Relaxed structures from a DFT study of Si on Ga's site in GaAl7N8 (Cm)

They can include metastable forms and reference structures, such as a clean host or a free molecule. Learned potentials proposed many of the starting structures, and made any amorphous part.

A periodic cell (Al28Ga3N32Si, charge +1), relaxed in r2SCAN:
64
Lattice="-5.0094 -6.2314 -5.3961 5.0094 -6.2314 5.3961 -5.0098 -6.2314 5.3975" pbc="T T T"
Al -5.012 -7.766 -2.701
N -4.387 -9.328 -1.86
Al -2.488 -9.339 -1.809
N -4.41 -6.23 -1.798
Al -2.504 -6.229 -1.807
Al -2.488 -3.12 -1.809
Si -0.004 -12.461 -0.001
N -6.975 -9.354 0.002
Ga -5.008 -9.339 -0.002
N -1.9 -9.342 -0.003
Al -5.009 -6.23 0.005
N -1.954 -6.23 -0.005
N -1.9 -3.118 -0.004
N 0.564 -11.007 0.837
N 0.564 -1.452 0.836
Al -7.504 -10.922 0.892
N -4.363 -10.943 0.905
Al -2.474 -10.892 0.904
Al -2.497 -7.786 0.907
N 0.614 -7.843 0.926
N -4.394 -7.744 0.945
Al -2.497 -4.674 0.907
N 0.614 -4.617 0.926
N -6.915 -14.014 2.682
Al -5.002 -14.015 2.686
N -1.893 -14.02 2.697
N -6.914 -10.908 2.682
Al -5.002 -10.908 2.687
N -1.893 -10.901 2.697
Al -0.002 -10.924 2.696
Al -5.012 -7.796 2.72
N -1.908 -7.78 2.71
Al 0.004 -7.788 2.706
N -1.908 -4.679 2.71
Al 0.003 -4.672 2.706
N 0.622 -9.363 3.537
N -4.413 -15.572 3.592
Al -2.509 -15.575 3.59
N -4.387 -12.462 3.551
Al -2.492 -12.461 3.596
N -4.413 -9.351 3.593
Al -2.508 -9.347 3.59
Al -2.485 -6.229 3.614
N 0.623 -6.23 3.604
Al 2.523 -6.231 3.584
N -4.438 -6.23 3.719
Al -5.01 -15.582 5.38
Ga -5.009 -12.461 5.396
N -1.908 -12.461 5.399
Ga 0.002 -9.351 5.395
Al -5.011 -9.34 5.38
N -1.967 -9.337 5.399
N -1.886 -6.229 5.396
Al 0.01 -6.229 5.392
N 3.228 -6.23 5.393
Al -2.499 -14.018 6.304
Al -2.499 -10.905 6.305
N 0.615 -10.948 6.34
Al -2.495 -7.768 6.288
Al 2.536 -7.799 6.3
N 0.646 -7.747 6.3
N -1.893 -14.017 8.102
N -1.894 -10.906 8.103
Al -0.003 -10.895 8.115

A periodic cell (Al28Ga3N32Si, charge -1), relaxed in r2SCAN:
64
Lattice="-5.0094 -6.2314 -5.3961 5.0094 -6.2314 5.3961 -5.0098 -6.2314 5.3975" pbc="T T T"
Al -4.994 -7.769 -2.659
Al -7.521 -9.355 -1.811
N -4.387 -9.335 -1.814
Al -2.492 -9.347 -1.788
Al -2.517 -6.242 -1.791
Al -2.511 -3.133 -1.817
N -4.418 -6.233 -1.744
N -1.892 -12.451 -0.003
N -6.985 -9.37 -0.006
Al -0.001 -9.405 -0.001
Ga -5.019 -9.341 0.046
N -1.914 -9.339 0.011
N -1.967 -6.248 0.01
Ga -0.009 -6.203 -0.006
N -1.975 -3.161 -0.001
Al -5.023 -6.249 0.055
N 0.551 -11.011 0.838
Al -7.575 -10.954 0.877
N -4.367 -10.958 0.898
Al -2.466 -10.9 0.91
Al -2.535 -7.798 0.935
N 0.59 -7.833 0.895
Al -2.515 -4.692 0.912
N 0.586 -4.565 0.881
N -4.435 -7.758 1.018
N 0.681 -1.475 1.005
Al 0.014 -10.959 2.647
N -6.886 -14.025 2.72
Al -4.996 -14.023 2.7
N -1.891 -14.03 2.69
N -6.922 -10.932 2.68
Al -5.002 -10.944 2.668
N -1.872 -10.926 2.698
N -1.892 -7.789 2.716
Al 0.007 -7.802 2.68
N -1.876 -4.663 2.692
Al 0.014 -4.641 2.672
Al -5.067 -7.807 2.927
N -4.344 -9.462 3.531
N 0.605 -9.378 3.524
N -4.414 -15.562 3.592
N -4.383 -12.482 3.551
Al -2.489 -12.465 3.59
Al -2.487 -9.375 3.582
Al 2.494 -6.251 3.573
Al -2.452 -6.21 3.606
N 0.596 -6.226 3.571
N -4.325 -6.115 3.623
Si -5.138 -6.668 5.15
Al -5.064 -9.161 5.271
N -1.926 -12.462 5.4
Ga 0.006 -9.365 5.378
N -1.946 -9.336 5.398
N -1.861 -6.24 5.395
Al 0.021 -6.23 5.377
Al -2.528 -14.031 6.281
Al -2.533 -10.888 6.289
N 0.596 -10.942 6.338
Al -2.463 -7.769 6.321
N 0.621 -7.76 6.302
Al 2.511 -7.813 6.279
N -1.969 -14.035 8.06
N -1.908 -10.91 8.098
Al 0.001 -10.879 8.111

A periodic cell (Al28Ga3N32Si, atomic moments summing to 0.4 μB), relaxed in r2SCAN:
64
Lattice="-5.0094 -6.2314 -5.3961 5.0094 -6.2314 5.3961 -5.0098 -6.2314 5.3975" pbc="T T T"
Al -5.003 -7.779 -2.672
Al -7.521 -9.355 -1.812
N -4.389 -9.339 -1.826
Al -2.492 -9.349 -1.797
N -4.417 -6.241 -1.767
Al -2.513 -6.244 -1.797
Al -2.5 -3.13 -1.815
N -1.854 -12.448 0.004
N -6.995 -9.374 -0.001
Ga -5.026 -9.343 0.029
N -1.914 -9.346 0.007
Al -5.021 -6.248 0.035
N -1.964 -6.246 0.004
Ga -0.008 -6.222 -0.002
N -1.945 -3.143 -0.003
N 0.531 -11.078 0.802
Al -7.544 -10.957 0.877
N -4.382 -10.952 0.905
Al -2.491 -10.894 0.912
N 0.594 -7.855 0.904
Al -2.525 -7.796 0.924
Al -2.508 -4.688 0.908
N 0.591 -4.584 0.893
N 0.632 -1.473 0.937
N -4.427 -7.758 0.998
N -6.898 -14.026 2.703
Al -4.999 -14.022 2.692
N -1.893 -14.03 2.692
Al -0.001 -10.962 2.667
N -6.931 -10.927 2.676
Al -5.01 -10.932 2.681
N -1.885 -10.92 2.696
N -1.899 -7.791 2.711
Al 0.005 -7.803 2.689
N -1.887 -4.672 2.697
Al 0.011 -4.658 2.684
Al -5.049 -7.797 2.846
N 0.612 -9.385 3.514
N -4.415 -15.573 3.588
N -4.388 -12.476 3.554
Al -2.494 -12.469 3.594
N -4.376 -9.413 3.561
Al -2.498 -9.366 3.586
Al -2.463 -6.223 3.603
N 0.608 -6.233 3.583
Al 2.509 -6.246 3.581
N -4.369 -6.163 3.657
Al -5.044 -9.235 5.322
Si -5.066 -6.407 5.296
Al -5.02 -15.625 5.378
N -1.922 -12.468 5.4
Ga 0.005 -9.366 5.376
N -1.952 -9.343 5.397
N -1.873 -6.246 5.391
Al 0.016 -6.236 5.382
Al -2.521 -14.032 6.29
Al -2.523 -10.9 6.294
N 0.603 -10.948 6.331
Al -2.475 -7.779 6.306
N 0.631 -7.762 6.297
Al 2.523 -7.807 6.285
N -1.941 -14.028 8.077
N -1.904 -10.913 8.098
Al -0.002 -10.887 8.103

A periodic cell (Al56Ga7N64Si, charge +1), relaxed in r2SCAN:
128
Lattice="-10.0192 -6.2314 0.0014 10.0192 -6.2314 -0.0014 -0.0004 -6.2314 10.7936" pbc="T T T"
N -1.894 -9.351 0
N 3.045 -9.353 0.004
Si -10.014 -6.232 0.005
N -6.89 -6.232 0.003
Al -4.981 -6.231 0.001
N -1.954 -6.232 -0.001
N 3.11 -6.232 0.005
Al 5.01 -6.231 0
Ga -5.006 -3.113 0.002
N -1.894 -3.113 0.001
N 3.045 -3.11 0.004
Ga 5.013 -3.118 0.001
N 0.573 -11.005 0.846
N 0.574 -1.458 0.846
Al -2.476 -10.894 0.91
Al 2.528 -10.924 0.897
Al -7.492 -7.77 0.898
N -4.391 -7.761 0.925
Al -2.497 -7.792 0.91
N 0.615 -7.842 0.922
Al 2.509 -7.787 0.91
Al 7.544 -7.8 0.908
N 5.654 -7.744 0.915
N -4.391 -4.701 0.924
Al -2.497 -4.672 0.911
Al 2.509 -4.676 0.909
N 5.654 -4.719 0.914
N 0.615 -4.621 0.923
Al 0 -14.006 2.705
Al -4.996 -10.91 2.7
N -1.889 -10.903 2.698
Al 0 -10.921 2.705
N 3.099 -10.91 2.69
N -6.92 -7.785 2.691
Al -5.009 -7.788 2.701
N -1.896 -7.793 2.703
Al 0.001 -7.791 2.701
N 3.123 -7.784 2.696
Al 5.024 -7.784 2.699
N 8.13 -7.792 2.697
Al -5.008 -4.674 2.701
N -1.896 -4.671 2.703
Al 0.001 -4.672 2.701
N 3.123 -4.679 2.695
N 0.629 -9.358 3.541
N 0.629 -3.105 3.541
Al -2.486 -12.463 3.603
N 0.595 -12.463 3.598
Al 2.5 -12.463 3.596
Al -7.49 -9.351 3.593
Al 7.506 -9.351 3.593
N -4.418 -9.348 3.596
Al -2.514 -9.344 3.594
Al 2.529 -9.344 3.592
N 5.601 -9.347 3.595
N -4.392 -6.232 3.56
Al -2.494 -6.232 3.596
N 0.595 -6.231 3.596
Al 2.503 -6.232 3.59
N 5.643 -6.231 3.561
N -1.902 -12.463 5.4
Al 0.004 -12.463 5.405
N 3.052 -12.463 5.393
Ga 5.007 -12.462 5.397
N -6.916 -9.351 5.398
Al -5.007 -9.347 5.4
N -1.954 -9.346 5.393
Ga -0.001 -9.348 5.395
N 3.103 -9.344 5.397
Al 5.013 -9.346 5.398
N 8.065 -9.348 5.392
N -1.902 -6.232 5.398
Al 0.002 -6.231 5.397
N 3.052 -6.232 5.392
Ga 5.006 -6.231 5.394
Ga -0.001 -3.114 5.395
Al -2.503 -14.018 6.304
N 0.62 -13.99 6.32
Al 2.514 -14.024 6.304
Al -7.51 -10.906 6.303
N -4.398 -10.872 6.322
Al -2.503 -10.908 6.304
N 0.62 -10.935 6.32
Al 2.514 -10.901 6.304
N 5.626 -10.872 6.321
Al 7.518 -10.909 6.299
N -4.393 -7.821 6.322
Al -2.501 -7.786 6.3
Al 2.51 -7.789 6.302
N 5.621 -7.821 6.32
N 0.613 -7.747 6.339
N 0.613 -4.716 6.339
Al -0.001 -17.125 8.112
Al -5.01 -14.019 8.099
N -1.897 -14.019 8.098
Al 0.001 -14.015 8.096
N 3.12 -14.022 8.101
N -6.923 -10.909 8.105
Al -5.011 -10.906 8.099
N -1.897 -10.907 8.098
Al 0.002 -10.911 8.096
N 3.12 -10.904 8.101
Al 5.021 -10.904 8.1
N 8.128 -10.909 8.101
Al -4.997 -7.79 8.101
N -1.891 -7.786 8.102
Al -0.001 -7.801 8.112
N 3.097 -7.785 8.104
Al -2.493 -15.574 8.992
N 0.599 -15.578 8.994
Al 2.504 -15.574 8.989
Al -7.483 -12.463 9.014
N -4.415 -12.463 8.993
Al -2.509 -12.463 8.988
N 0.629 -12.463 8.958
Al 2.523 -12.463 8.995
N 5.633 -12.463 9.008
Al 7.531 -12.463 8.982
Al -2.493 -9.353 8.992
Al 2.504 -9.352 8.989
N -4.388 -9.35 8.96
N 0.599 -9.348 8.994
N 5.631 -9.344 8.959
N 0.578 -6.231 9.114
Al 0.002 -15.583 10.776
Ga -0.002 -12.463 10.791
N 8.24 -12.463 10.791
Al 0.001 -9.343 10.777

A periodic cell (Al28Ga3N32Si, charge +1), relaxed in HSE06:
64
Lattice="-5.0094 -6.2314 -5.3961 5.0094 -6.2314 5.3961 -5.0098 -6.2314 5.3975" pbc="T T T"
Al -5.013 -7.766 -2.696
N -4.39 -9.328 -1.855
Al -2.489 -9.338 -1.809
N -4.411 -6.23 -1.796
Al -2.504 -6.23 -1.805
Al -2.489 -3.121 -1.808
N -6.972 -9.355 0.003
Ga -5.008 -9.341 -0.001
N -1.902 -9.342 -0.004
Al -5.008 -6.229 0.009
N -1.95 -6.23 -0.003
N -1.902 -3.117 -0.003
N 0.567 -11.005 0.838
N 0.566 -1.455 0.839
Al -7.498 -10.925 0.891
N -4.365 -10.94 0.903
Al -2.474 -10.889 0.906
Al -2.497 -7.786 0.906
N 0.612 -7.84 0.921
N -4.397 -7.748 0.942
Al -2.497 -4.674 0.907
N 0.612 -4.62 0.921
N -6.916 -14.013 2.683
Al -5.002 -14.013 2.688
N -1.894 -14.02 2.698
N -6.917 -10.909 2.683
Al -5.002 -10.909 2.687
N -1.895 -10.903 2.698
Al -0.005 -10.926 2.699
Al -5.015 -7.8 2.717
N -1.909 -7.781 2.709
Al 0.004 -7.789 2.703
N -1.908 -4.679 2.709
Al 0.005 -4.67 2.703
N 0.619 -9.364 3.54
N -4.413 -15.571 3.592
Al -2.507 -15.575 3.59
N -4.389 -12.461 3.557
Al -2.492 -12.461 3.599
N -4.413 -9.351 3.592
Al -2.508 -9.347 3.59
Al -2.478 -6.23 3.615
N 0.623 -6.23 3.601
Al 2.524 -6.228 3.579
N -4.435 -6.23 3.713
Al -5.014 -15.581 5.378
Ga -5.01 -12.461 5.396
N -1.907 -12.461 5.401
Al -5.013 -9.342 5.377
N -1.962 -9.336 5.398
Ga 0.002 -9.35 5.394
N -1.881 -6.23 5.396
Al 0.016 -6.231 5.391
N 3.225 -6.23 5.393
Al -2.499 -14.018 6.303
Al -2.499 -10.904 6.302
N 0.613 -10.941 6.338
Al -2.489 -7.767 6.287
N 0.644 -7.752 6.3
Al 2.536 -7.801 6.302
N -1.896 -14.018 8.102
N -1.895 -10.904 8.1
Al -0.005 -10.891 8.114
Si -0.002 -12.461 10.79

A periodic cell (Al28Ga3N32Si, net moment 1 μB), relaxed in HSE06:
64
Lattice="-5.0094 -6.2314 -5.3961 5.0094 -6.2314 5.3961 -5.0098 -6.2314 5.3975" pbc="T T T"
Al -5.001 -7.779 -2.674
Al -7.52 -9.356 -1.812
N -4.391 -9.34 -1.826
Al -2.493 -9.35 -1.797
N -4.418 -6.24 -1.77
Al -2.513 -6.242 -1.798
Al -2.504 -3.129 -1.816
N -1.852 -12.45 0.003
N -6.99 -9.374 -0.001
Ga -5.024 -9.342 0.028
N -1.913 -9.347 0.006
Al -5.02 -6.247 0.032
N -1.961 -6.244 0.002
Ga -0.008 -6.223 -0.003
N -1.945 -3.141 -0.004
N 0.532 -11.071 0.805
Al -7.546 -10.954 0.879
N -4.382 -10.95 0.903
Al -2.488 -10.896 0.911
N 0.594 -7.853 0.902
Al -2.524 -7.795 0.922
Al -2.507 -4.687 0.907
N 0.593 -4.595 0.896
N 0.631 -1.474 0.931
N -4.425 -7.758 0.988
N -6.899 -14.026 2.705
Al -4.998 -14.022 2.692
N -1.893 -14.031 2.691
Al 0 -10.959 2.665
N -6.929 -10.925 2.677
Al -5.007 -10.927 2.682
N -1.886 -10.92 2.696
N -1.901 -7.791 2.71
Al 0.004 -7.803 2.688
N -1.889 -4.674 2.697
Al 0.011 -4.66 2.684
Al -5.048 -7.797 2.835
N 0.608 -9.384 3.52
N -4.416 -15.573 3.589
N -4.391 -12.474 3.555
Al -2.494 -12.47 3.592
N -4.378 -9.408 3.565
Al -2.498 -9.366 3.587
Al -2.463 -6.223 3.603
N 0.606 -6.235 3.584
Al 2.506 -6.245 3.581
N -4.372 -6.169 3.662
Al -5.044 -9.244 5.329
Si -5.065 -6.402 5.302
Al -5.019 -15.626 5.379
N -1.923 -12.468 5.398
Ga 0.004 -9.365 5.379
N -1.951 -9.344 5.398
N -1.876 -6.245 5.392
Al 0.015 -6.236 5.383
Al -2.52 -14.032 6.289
Al -2.522 -10.902 6.295
N 0.602 -10.947 6.331
Al -2.473 -7.779 6.308
N 0.629 -7.763 6.296
Al 2.522 -7.808 6.287
N -1.941 -14.028 8.078
N -1.902 -10.914 8.099
Al 0 -10.89 8.105

A periodic cell (Al28Ga3N32Si, net moment 1 μB), relaxed in HSE06:
64
Lattice="-5.0094 -6.2314 -5.3961 5.0094 -6.2314 5.3961 -5.0098 -6.2314 5.3975" pbc="T T T"
Al -5.007 -7.768 -2.703
N -4.377 -9.326 -1.868
Al -2.48 -9.337 -1.82
N -4.409 -6.227 -1.804
Al -2.501 -6.228 -1.817
Al -2.48 -3.119 -1.82
N -6.983 -9.354 -0.01
Ga -5.006 -9.338 -0.009
N -1.894 -9.34 -0.011
Al -5.001 -6.228 0.003
N -1.948 -6.228 -0.02
N -1.894 -3.116 -0.011
N 0.567 -11.009 0.831
N 0.567 -1.449 0.834
Al -7.499 -10.919 0.882
N -4.356 -10.942 0.897
Al -2.469 -10.895 0.897
Al -2.492 -7.777 0.9
N 0.616 -7.837 0.915
N -4.386 -7.74 0.937
Al -2.492 -4.679 0.9
N 0.616 -4.619 0.916
N -6.91 -14.009 2.672
Al -4.996 -14.011 2.674
N -1.888 -14.022 2.69
N -6.91 -10.91 2.672
Al -4.996 -10.909 2.674
N -1.888 -10.897 2.689
Al 0.003 -10.92 2.691
Al -5.006 -7.793 2.705
N -1.901 -7.782 2.701
Al 0.012 -7.79 2.695
N -1.901 -4.674 2.701
Al 0.012 -4.666 2.695
N -4.384 -12.46 3.548
N 0.632 -9.361 3.528
N -4.413 -15.571 3.582
Al -2.506 -15.574 3.582
Al -2.489 -12.459 3.583
N -4.413 -9.348 3.581
Al -2.506 -9.345 3.581
Al -2.475 -6.228 3.602
N 0.627 -6.228 3.593
Al 2.529 -6.228 3.569
N -4.429 -6.226 3.713
Al -5 -15.58 5.374
Ga -5.006 -12.459 5.386
N -1.905 -12.46 5.389
Al -5 -9.339 5.373
N -1.974 -9.334 5.386
Ga 0.003 -9.349 5.387
Si -5.007 -6.23 5.388
N -1.877 -6.228 5.386
Al 0.025 -6.228 5.385
N 3.233 -6.228 5.377
Al -2.498 -14.02 6.293
Al -2.498 -10.899 6.293
N 0.624 -10.947 6.332
Al -2.49 -7.769 6.278
Al 2.54 -7.792 6.293
N 0.653 -7.745 6.293
N -1.888 -14.014 8.09
N -1.888 -10.905 8.09
Al 0.003 -10.893 8.1

A periodic cell (Al28Ga3N32Si, charge -1), relaxed in HSE06:
64
Lattice="-5.0094 -6.2314 -5.3961 5.0094 -6.2314 5.3961 -5.0098 -6.2314 5.3975" pbc="T T T"
Al -4.995 -7.768 -2.66
Al -7.518 -9.354 -1.81
N -4.388 -9.336 -1.813
Al -2.491 -9.345 -1.787
Al -2.518 -6.238 -1.794
Al -2.515 -3.132 -1.821
N -4.419 -6.233 -1.743
N -1.892 -12.456 -0.003
N -6.98 -9.372 -0.005
Ga -5.018 -9.339 0.046
N -1.913 -9.341 0.01
N -1.968 -6.243 0.008
Ga -0.01 -6.205 -0.001
N -1.975 -3.154 -0.007
N 0.551 -11.003 0.841
Al -7.58 -10.951 0.879
N -4.365 -10.959 0.895
Al -2.46 -10.901 0.911
Al -2.529 -7.797 0.932
N 0.594 -7.833 0.893
Al -2.508 -4.685 0.912
N 0.591 -4.576 0.884
N -4.427 -7.756 1.007
N 0.675 -1.479 0.999
Al 0.016 -10.959 2.644
N -6.89 -14.023 2.718
Al -4.998 -14.023 2.701
N -1.893 -14.029 2.691
N -6.922 -10.929 2.679
Al -5.002 -10.943 2.666
N -1.872 -10.927 2.7
N -1.892 -7.791 2.713
Al 0.009 -7.798 2.679
N -1.88 -4.665 2.696
Al 0.013 -4.643 2.671
Al -5.064 -7.812 2.915
N -4.343 -9.462 3.533
N 0.599 -9.376 3.528
N -4.411 -15.561 3.592
N -4.386 -12.48 3.554
Al -2.489 -12.467 3.591
Al -2.485 -9.374 3.583
Al 2.491 -6.25 3.573
Al -2.454 -6.214 3.605
N 0.595 -6.224 3.575
N -4.331 -6.12 3.626
Si -5.142 -6.671 5.15
Al -5.063 -9.174 5.275
Al -5.009 -15.637 5.396
N -1.928 -12.461 5.399
Ga 0.006 -9.363 5.381
N -1.945 -9.337 5.4
N -1.868 -6.237 5.395
Al 0.015 -6.232 5.378
Al -0.016 -12.478 5.451
Al -2.522 -14.033 6.28
Al -2.529 -10.89 6.293
N 0.6 -10.94 6.339
Al -2.464 -7.768 6.318
N 0.62 -7.759 6.303
Al 2.51 -7.816 6.283
N -1.969 -14.033 8.061
N -1.908 -10.909 8.102
Al 0.001 -10.879 8.113

A periodic cell (Al28Ga3N32Si, charge +1), relaxed in DD-RSH-CAM:
64
Lattice="-5.0094 -6.2314 -5.3961 5.0094 -6.2314 5.3961 -5.0098 -6.2314 5.3975" pbc="T T T"
Al -5.014 -7.764 -2.696
N -4.389 -9.326 -1.858
Al -2.488 -9.337 -1.81
N -4.411 -6.23 -1.794
Al -2.505 -6.23 -1.804
Al -2.489 -3.122 -1.81
N -6.974 -9.356 0.003
Ga -5.006 -9.341 -0.001
N -1.904 -9.341 -0.004
Al -5.009 -6.229 0.012
N -1.952 -6.23 -0.003
N -1.904 -3.117 -0.003
N 0.566 -11.008 0.837
N 0.566 -1.452 0.838
Al -7.498 -10.926 0.89
N -4.363 -10.942 0.904
Al -2.472 -10.889 0.907
Al -2.498 -7.784 0.907
N 0.612 -7.843 0.921
N -4.397 -7.747 0.945
Al -2.498 -4.675 0.907
N 0.612 -4.617 0.921
N -6.916 -14.012 2.682
Al -5.001 -14.012 2.687
N -1.894 -14.021 2.699
N -6.916 -10.91 2.683
Al -5.001 -10.91 2.687
N -1.895 -10.902 2.699
Al -0.005 -10.927 2.699
Al -5.016 -7.8 2.719
N -1.908 -7.78 2.709
Al 0.005 -7.791 2.702
N -1.908 -4.679 2.71
Al 0.006 -4.669 2.702
N 0.62 -9.366 3.537
N -4.412 -15.571 3.592
Al -2.508 -15.576 3.591
N -4.388 -12.461 3.555
Al -2.492 -12.461 3.599
N -4.413 -9.351 3.592
Al -2.509 -9.347 3.59
Al -2.477 -6.23 3.616
N 0.624 -6.23 3.6
Al 2.526 -6.228 3.577
N -4.434 -6.23 3.715
Al -5.016 -15.582 5.377
Ga -5.009 -12.461 5.395
N -1.909 -12.461 5.402
Ga 0.004 -9.35 5.394
Al -5.015 -9.341 5.376
N -1.964 -9.335 5.398
N -1.88 -6.23 5.396
Al 0.017 -6.231 5.391
N 3.225 -6.23 5.393
Si 5.006 -6.23 5.393
Al -2.5 -14.019 6.303
Al -2.5 -10.903 6.301
N 0.613 -10.943 6.342
Al -2.489 -7.765 6.286
Al 2.537 -7.801 6.303
N 0.646 -7.75 6.301
N -1.897 -14.018 8.102
N -1.896 -10.903 8.1
Al -0.006 -10.891 8.116

A periodic cell (Al28Ga3N32Si, net moment 1 μB), relaxed in DD-RSH-CAM:
64
Lattice="-5.0094 -6.2314 -5.3961 5.0094 -6.2314 5.3961 -5.0098 -6.2314 5.3975" pbc="T T T"
Al -5.001 -7.779 -2.676
Al -7.521 -9.356 -1.811
N -4.39 -9.339 -1.83
Al -2.493 -9.349 -1.798
N -4.419 -6.24 -1.771
Al -2.514 -6.242 -1.798
Al -2.504 -3.129 -1.817
N -1.85 -12.45 0.003
N -6.991 -9.375 -0.001
Ga -5.021 -9.342 0.026
N -1.914 -9.347 0.006
Al -5.02 -6.247 0.033
N -1.963 -6.244 0.002
Ga -0.007 -6.223 -0.004
N -1.947 -3.142 -0.003
N 0.533 -11.07 0.806
Al -7.545 -10.954 0.878
N -4.381 -10.952 0.904
Al -2.488 -10.896 0.911
N 0.594 -7.855 0.904
Al -2.524 -7.794 0.922
Al -2.508 -4.688 0.908
N 0.594 -4.594 0.898
N 0.629 -1.472 0.928
N -4.424 -7.756 0.988
N -6.899 -14.025 2.704
Al -4.998 -14.022 2.692
N -1.893 -14.031 2.691
Al -0.001 -10.959 2.666
N -6.928 -10.925 2.677
Al -5.006 -10.928 2.681
N -1.886 -10.919 2.696
N -1.901 -7.791 2.71
Al 0.004 -7.804 2.687
N -1.889 -4.674 2.698
Al 0.011 -4.66 2.684
Al -5.048 -7.798 2.834
N 0.609 -9.384 3.518
N -4.416 -15.573 3.588
N -4.389 -12.475 3.552
Al -2.494 -12.47 3.591
N -4.378 -9.408 3.565
Al -2.499 -9.366 3.587
Al -2.463 -6.223 3.604
N 0.607 -6.235 3.585
Al 2.507 -6.246 3.581
N -4.374 -6.171 3.665
Al -5.045 -9.245 5.329
Si -5.064 -6.397 5.304
Al -5.02 -15.625 5.379
N -1.924 -12.468 5.398
Ga 0.006 -9.365 5.38
N -1.953 -9.343 5.398
N -1.875 -6.245 5.393
Al 0.015 -6.236 5.384
Al -2.521 -14.033 6.289
Al -2.522 -10.901 6.296
N 0.601 -10.949 6.334
Al -2.474 -7.778 6.308
N 0.631 -7.761 6.298
Al 2.522 -7.808 6.287
N -1.941 -14.028 8.077
N -1.902 -10.914 8.1
Al 0.001 -10.891 8.107

A periodic cell (Al28Ga3N32Si, charge -1), relaxed in DD-RSH-CAM:
64
Lattice="-5.0094 -6.2314 -5.3961 5.0094 -6.2314 5.3961 -5.0098 -6.2314 5.3975" pbc="T T T"
Al -4.993 -7.767 -2.662
Al -7.518 -9.354 -1.809
N -4.386 -9.334 -1.818
Al -2.491 -9.345 -1.789
Al -2.517 -6.237 -1.793
Al -2.514 -3.13 -1.819
N -4.418 -6.231 -1.747
N -1.888 -12.456 -0.003
N -6.981 -9.369 -0.006
Ga -5.016 -9.34 0.042
N -1.913 -9.341 0.01
N -1.967 -6.245 0.009
Ga -0.008 -6.206 -0.003
N -1.977 -3.159 -0.002
Al -5.022 -6.248 0.053
N 0.556 -10.994 0.847
N -4.366 -10.96 0.896
Al -7.579 -10.948 0.879
Al -2.461 -10.902 0.909
Al -2.532 -7.796 0.932
N 0.59 -7.833 0.896
Al -2.513 -4.69 0.913
N 0.589 -4.576 0.886
N -4.43 -7.758 1.007
N 0.673 -1.477 0.996
Al 0.017 -10.954 2.645
N -6.889 -14.023 2.718
Al -4.996 -14.022 2.701
N -1.891 -14.029 2.69
N -6.92 -10.928 2.681
Al -4.998 -10.945 2.667
N -1.871 -10.926 2.698
N -1.893 -7.789 2.713
Al 0.008 -7.801 2.68
N -1.879 -4.664 2.695
Al 0.014 -4.642 2.672
Al -5.066 -7.813 2.916
N -4.344 -9.463 3.532
N 0.602 -9.374 3.53
N -4.412 -15.562 3.592
N -4.383 -12.482 3.552
Al -2.488 -12.467 3.59
Al -2.487 -9.375 3.582
Al 2.492 -6.251 3.573
Al -2.455 -6.211 3.607
N 0.596 -6.226 3.575
N -4.332 -6.122 3.629
Si -5.147 -6.684 5.142
Al -5.065 -9.173 5.273
Al -5.007 -15.637 5.399
N -1.926 -12.461 5.398
Ga 0.006 -9.363 5.382
N -1.948 -9.336 5.399
N -1.867 -6.237 5.396
Al 0.017 -6.231 5.38
Al -2.527 -14.032 6.279
Al -2.533 -10.889 6.292
N 0.596 -10.943 6.341
Al -2.466 -7.767 6.32
N 0.621 -7.758 6.304
Al 2.509 -7.814 6.282
N -1.97 -14.033 8.058
N -1.907 -10.91 8.1
Al 0.002 -10.88 8.116

A periodic cell (Al28Ga3N32Si, net moment 1 μB), relaxed in DD-RSH-CAM:
64
Lattice="-5.0094 -6.2314 -5.3961 5.0094 -6.2314 5.3961 -5.0098 -6.2314 5.3975" pbc="T T T"
Al -5.008 -7.765 -2.705
N -4.378 -9.324 -1.871
Al -2.481 -9.336 -1.822
N -4.409 -6.227 -1.802
Al -2.501 -6.228 -1.816
Al -2.481 -3.12 -1.821
N -6.98 -9.354 -0.009
Ga -5.002 -9.339 -0.01
N -1.897 -9.339 -0.013
Al -5.002 -6.228 0.006
N -1.95 -6.228 -0.018
N -1.897 -3.117 -0.013
N 0.567 -11.011 0.829
N 0.567 -1.447 0.832
Al -7.498 -10.921 0.881
N -4.355 -10.944 0.899
Al -2.468 -10.892 0.897
Al -2.494 -7.778 0.9
N 0.616 -7.84 0.915
N -4.388 -7.74 0.94
Al -2.493 -4.679 0.9
N 0.616 -4.616 0.915
N -6.91 -14.009 2.671
Al -4.996 -14.01 2.675
N -1.889 -14.021 2.69
N -6.91 -10.91 2.672
Al -4.996 -10.91 2.675
N -1.888 -10.897 2.689
Al 0.002 -10.922 2.689
Al -5.008 -7.795 2.708
N -1.901 -7.781 2.701
Al 0.012 -7.791 2.693
N -1.901 -4.676 2.701
Al 0.012 -4.666 2.694
N -4.382 -12.46 3.547
N 0.631 -9.364 3.525
N -4.411 -15.57 3.583
Al -2.505 -15.575 3.582
Al -2.488 -12.459 3.584
N -4.412 -9.349 3.582
Al -2.506 -9.344 3.582
Al -2.473 -6.228 3.605
N 0.629 -6.228 3.592
Al 2.531 -6.228 3.568
N -4.429 -6.226 3.713
Al -5.003 -15.581 5.373
Ga -5.005 -12.459 5.387
N -1.906 -12.459 5.39
Al -5.004 -9.338 5.372
N -1.971 -9.333 5.386
Ga 0.007 -9.348 5.386
Si -5.009 -6.23 5.386
N -1.875 -6.228 5.386
Al 0.027 -6.228 5.385
N 3.232 -6.228 5.379
Al -2.499 -14.021 6.293
Al -2.499 -10.898 6.292
N 0.622 -10.947 6.335
Al -2.489 -7.767 6.277
Al 2.542 -7.795 6.294
N 0.654 -7.744 6.295
N -1.889 -14.016 8.089
N -1.889 -10.903 8.089
Al 0.001 -10.891 8.103
